Relaxed structures from a DFT study of the aqueous cleavage of the Si-Cl bond of SiH(SiH3)2-Cl (a cluster model of silicon after a halogen's etch) by OH⁻; 3 further explicit waters

They can include metastable forms and fragments. Learned potentials proposed many of the starting structures.

The reactants' complex (1 Cl, 14 H, 4 O and 3 Si atoms, charge -1, singlet), relaxed in B3LYP-D4 in a continuum of water:
22
pbc="F F F"
Si 1.862 -0.211 -2.12
Si 0.227 -1.44 -0.978
Si 0.924 -2.597 0.937
Cl -0.292 -3.033 -2.373
O 0.615 0.438 0.669
O -0.595 2.587 -0.247
O -1.816 0.253 2.256
O -2.866 2.126 0.721
H 1.346 1.142 -2.457
H 2.261 -0.889 -3.381
H 3.07 -0.058 -1.267
H -1.083 -0.767 -0.863
H 2.173 -1.997 1.475
H -0.124 -2.539 1.989
H 1.189 -4.025 0.618
H 1.497 0.666 1.001
H -0.674 2.544 -1.211
H 0.217 1.291 0.308
H -0.922 0.195 1.87
H -2.257 0.982 1.709
H -3.177 2.901 1.211
H -1.574 2.431 0.136

The products' complex (1 Cl, 14 H, 4 O and 3 Si atoms, charge -1, singlet), relaxed in B3LYP-D4 in a continuum of water:
22
pbc="F F F"
Si -1.626 1.693 0.796
Si 0.699 1.386 1.018
Si 1.849 2.996 -0.259
Cl 0.596 -0.827 -2.318
O 1.162 -0.168 0.61
O -2.09 -1.696 -0.885
O 1.06 -3.636 -0.782
O -0.466 -2.386 1.308
H -2.042 1.59 -0.627
H -2.387 0.688 1.585
H -1.987 3.05 1.289
H 1.071 1.542 2.449
H 3.322 2.802 -0.174
H 1.521 4.357 0.245
H 1.45 2.92 -1.689
H 1.038 -0.406 -0.348
H -1.31 -1.405 -1.414
H -2.406 -2.493 -1.339
H 0.993 -2.845 -1.357
H 0.566 -3.36 0.019
H -1.148 -2.185 0.627
H 0.136 -1.615 1.246
